Relaxed structures: P63/mcm Y5Ge3(0001) on P63/mmc Ru(0001)

1 cell of Y5Ge3(0001) on 9 of Ru(0001), with [2-1-10] along [11-20]; the film is strained by −4.4% and −4.4% in the plane and +3.5% along its normal. The learned potential PET-MAD placed the film on the substrate, for up to three pairs of terminations. DFT then relaxed up to 6 Å on each side of the interface, with the rest of the substrate held and the rest of the film rigid, and the same atoms of each slab alone.

The strained slab of P63/mcm Y5Ge3(0001) alone (12 Ge and 20 Y atoms), relaxed in r2SCAN+rVV10:
32
Lattice="8.0975 0 0 -4.0488 7.0126 0 0 0 25.6" pbc="T T F"
Y 2.984 1.071 6.957
Y -1.075 4.368 7.011
Y 2.139 6.234 6.96
Ge 1.553 3.532 7.129
Ge -3.112 6.226 7.132
Ge 5.601 1.905 7.216
Y 0.031 1.542 8.559
Y 4.021 3.911 8.559
Y 5.029 0.914 10.186
Y 0.972 4.541 10.192
Y -1.949 6.226 10.189
Ge 2.438 2.028 10.329
Ge -1.62 3.424 10.289
Ge 3.241 6.24 10.329
Y 0.005 1.564 11.948
Y 4.054 3.9 11.947
Y 3.086 0.906 13.496
Y -0.967 4.558 13.496
Y 1.946 6.239 13.499
Ge 5.682 2.041 13.689
Ge 1.632 3.423 13.681
Ge -3.245 6.238 13.685
Y 0.009 1.561 15.325
Y 4.053 3.9 15.325
Y 5.026 0.912 16.79
Y 0.975 4.557 16.79
Y -1.94 6.24 16.792
Ge 2.395 2.091 17.192
Ge -1.652 3.373 17.191
Ge 3.315 6.236 17.202
Y 0.001 1.568 18.633
Y 4.049 3.894 18.633

The interface (12 Ge, 54 Ru and 20 Y atoms), relaxed in r2SCAN+rVV10:
86
Lattice="8.0975 0 0 -4.0488 7.0126 0 0 0 38.4" pbc="T T F"
Ru 0.001 1.557 6.928
Ru 2.7 1.557 6.928
Ru 5.399 1.557 6.928
Ru -1.349 3.895 6.928
Ru 1.35 3.895 6.928
Ru 4.05 3.895 6.928
Ru -2.698 6.232 6.928
Ru 0.001 6.232 6.928
Ru 2.7 6.232 6.928
Ru 1.35 0.779 8.98
Ru 4.049 0.779 8.98
Ru 6.748 0.779 8.98
Ru 0 3.117 8.98
Ru 2.699 3.117 8.98
Ru 5.399 3.117 8.98
Ru -1.349 5.455 8.98
Ru 1.35 5.455 8.98
Ru 4.049 5.455 8.98
Ru -0.001 1.557 11.131
Ru 2.699 1.557 11.131
Ru 5.398 1.557 11.131
Ru -1.35 3.895 11.131
Ru 1.349 3.895 11.131
Ru 4.048 3.895 11.131
Ru -2.7 6.232 11.131
Ru -0.001 6.232 11.131
Ru 2.699 6.232 11.131
Ru 1.371 0.764 13.294
Ru 4.06 0.758 13.295
Ru 6.767 0.763 13.291
Ru 0.031 3.104 13.283
Ru 2.713 3.099 13.285
Ru 5.417 3.1 13.284
Ru 1.365 5.443 13.296
Ru -1.328 5.455 13.29
Ru 4.069 5.451 13.289
Ru -1.334 3.905 15.345
Ru -0.013 1.545 15.388
Ru 5.398 1.528 15.385
Ru 2.704 1.553 15.398
Ru 1.357 3.896 15.402
Ru 4.028 3.901 15.355
Ru -2.7 6.231 15.434
Ru 0.009 6.235 15.447
Ru 2.691 6.235 15.406
Ru 5.374 3.132 17.334
Ru 1.327 0.862 17.449
Ru 4.056 0.782 17.543
Ru 6.743 0.772 17.532
Ru -0.055 3.107 17.46
Ru 2.721 3.105 17.503
Ru -1.302 5.409 17.505
Ru 4.037 5.411 17.481
Ru 1.378 5.403 17.552
Y -2.71 6.52 19.763
Y 5.63 2.856 19.852
Y 0.976 2.98 20.062
Y 0.761 6.571 20.181
Ge 7.361 0.567 21.44
Ge 3.368 2.029 21.456
Ge -1.285 4.798 21.725
Y 3.482 4.798 22.202
Y 1.778 0.391 23.131
Y 5.854 2.221 23.163
Y -0.084 4.816 24.443
Ge 5.105 4.822 24.872
Ge 4.245 0.593 25.08
Ge 0.196 2.019 25.078
Y 2.815 3.119 25.187
Y 2.807 6.499 25.189
Y 1.851 0.144 26.663
Y 5.9 2.48 26.662
Ge 7.518 0.606 28.302
Ge 3.469 2.019 28.297
Y 0.877 3.134 28.327
Ge -1.381 4.82 28.299
Y 3.799 4.82 28.328
Y 0.879 6.507 28.325
Y 1.851 0.145 29.986
Y 5.898 2.482 29.987
Ge 4.345 0.495 31.362
Ge 0.296 2.13 31.362
Ge 4.956 4.82 31.362
Y 2.927 2.955 31.611
Y -0.299 4.819 31.603
Y 2.926 6.684 31.603

The strained slab of P63/mcm Y5Ge3(0001) alone (12 Ge and 20 Y atoms), relaxed in r2SCAN+rVV10:
32
Lattice="8.0975 0 0 -4.0488 7.0126 0 0 0 25.6" pbc="T T F"
Y 1.837 0.128 6.934
Y 5.81 2.51 6.934
Ge 7.482 0.643 8.391
Ge 3.447 1.981 8.443
Ge -1.487 4.831 8.443
Y 0.812 3.115 8.902
Y 3.75 4.822 8.914
Y 0.821 6.513 8.916
Y 1.801 0.157 10.284
Y 5.853 2.494 10.283
Ge 4.227 0.618 11.948
Ge 5.039 4.824 11.95
Ge 0.184 2.027 11.963
Y 2.77 3.142 12.096
Y -0.144 4.825 12.096
Y 2.779 6.522 12.108
Y 1.798 0.149 13.665
Y 5.847 2.485 13.665
Ge 7.465 0.611 15.305
Ge 3.416 2.024 15.3
Y 0.824 3.138 15.33
Ge -1.435 4.824 15.301
Y 3.746 4.825 15.33
Y 0.826 6.512 15.328
Y 1.798 0.15 16.988
Y 5.845 2.487 16.99
Ge 4.292 0.5 18.364
Ge 0.243 2.135 18.364
Ge 4.902 4.824 18.364
Y 2.874 2.96 18.614
Y -0.352 4.824 18.605
Y 2.873 6.689 18.605

The interface (12 Ge, 54 Ru and 20 Y atoms), relaxed in r2SCAN+rVV10:
86
Lattice="8.0975 0 0 -4.0488 7.0126 0 0 0 40.32" pbc="T T F"
Ru 0.001 1.557 7.295
Ru 2.7 1.557 7.295
Ru 5.399 1.557 7.295
Ru -1.349 3.895 7.295
Ru 1.35 3.895 7.295
Ru 4.05 3.895 7.295
Ru -2.698 6.232 7.295
Ru 0.001 6.232 7.295
Ru 2.7 6.232 7.295
Ru 1.35 0.779 9.347
Ru 4.049 0.779 9.347
Ru 6.748 0.779 9.347
Ru 0 3.117 9.347
Ru 2.699 3.117 9.347
Ru 5.399 3.117 9.347
Ru -1.349 5.455 9.347
Ru 1.35 5.455 9.347
Ru 4.049 5.455 9.347
Ru -0.001 1.557 11.498
Ru 2.699 1.557 11.498
Ru 5.398 1.557 11.498
Ru -1.35 3.895 11.498
Ru 1.349 3.895 11.498
Ru 4.048 3.895 11.498
Ru -2.7 6.232 11.498
Ru -0.001 6.232 11.498
Ru 2.699 6.232 11.498
Ru 1.375 0.763 13.645
Ru 0.032 3.1 13.648
Ru 2.727 3.108 13.647
Ru 4.078 0.764 13.652
Ru 6.768 0.761 13.657
Ru 5.417 3.099 13.664
Ru -1.324 5.442 13.654
Ru 1.377 5.443 13.67
Ru 4.065 5.441 13.667
Ru 0 1.542 15.733
Ru 2.728 1.545 15.749
Ru -1.329 3.905 15.736
Ru 5.408 1.53 15.77
Ru 1.361 3.898 15.772
Ru 4.052 3.896 15.787
Ru -2.681 6.215 15.763
Ru -0.002 6.232 15.788
Ru 2.702 6.241 15.783
Ru 1.368 0.797 17.767
Ru -0.002 3.093 17.81
Ru 2.656 3.061 17.81
Ru 5.491 3.059 17.791
Ru 4.014 0.787 17.856
Ru -1.327 5.433 17.869
Ru 1.337 5.443 17.903
Ru 4.087 5.486 17.866
Ru 6.777 0.798 17.96
Y 4.223 3.734 20.004
Ge 2.651 6.246 19.998
Y 1.553 0.046 20.316
Y 0.569 3.99 20.394
Y 5.952 1.575 21.74
Ge 2.778 2.163 21.929
Ge -1.865 4.471 21.951
Y 3.48 4.906 23.031
Y -0.529 6.597 23.249
Y 1.355 2.129 24.455
Ge 4.245 2.119 24.775
Y -1.565 3.814 24.956
Ge 1.105 4.923 25.016
Ge -2.988 6.353 25.1
Y 6.524 0.431 25.208
Y 3.499 4.438 26.626
Y -0.552 6.777 26.627
Y 0.417 0.421 28.202
Y 5.608 2.102 28.204
Y 0.419 3.781 28.207
Ge 2.686 2.122 28.299
Ge -2.185 4.896 28.295
Ge 1.895 6.301 28.296
Y -0.552 6.773 29.865
Y 3.498 4.438 30.074
Y 6.62 0.338 31.421
Y 1.443 2.18 31.423
Y -1.616 3.785 31.421
Ge 4.306 1.99 31.616
Ge 0.977 4.962 31.616
Ge -2.884 6.358 31.621
Y -0.552 6.776 33.138

The strained slab of P63/mcm Y5Ge3(0001) alone (12 Ge and 20 Y atoms), relaxed in r2SCAN+rVV10:
32
Lattice="8.0975 0 0 -4.0488 7.0126 0 0 0 26.88" pbc="T T F"
Y 3.549 4.41 6.891
Ge 2.712 2.186 8.409
Ge -2.231 4.825 8.433
Ge 1.991 6.244 8.357
Y 0.421 3.85 8.638
Y 0.54 0.395 8.672
Y 5.575 1.992 8.677
Y -0.526 6.758 10.026
Y 3.51 4.436 10.187
Y 6.59 0.393 11.843
Y 1.415 2.101 11.821
Ge 4.331 2.075 11.753
Y -1.501 3.777 11.806
Ge 1.07 4.903 11.762
Ge -2.937 6.309 11.759
Y 3.52 4.425 13.445
Y -0.53 6.763 13.445
Y 0.439 0.408 15.02
Y 5.63 2.089 15.022
Y 0.441 3.767 15.025
Ge 2.708 2.108 15.118
Ge -2.163 4.883 15.114
Ge 1.917 6.288 15.114
Y -0.53 6.76 16.684
Y 3.52 4.425 16.893
Y 6.642 0.325 18.24
Y 1.465 2.167 18.242
Y -1.594 3.772 18.239
Ge 4.328 1.977 18.435
Ge 0.999 4.949 18.434
Ge -2.862 6.345 18.439
Y -0.53 6.763 19.957
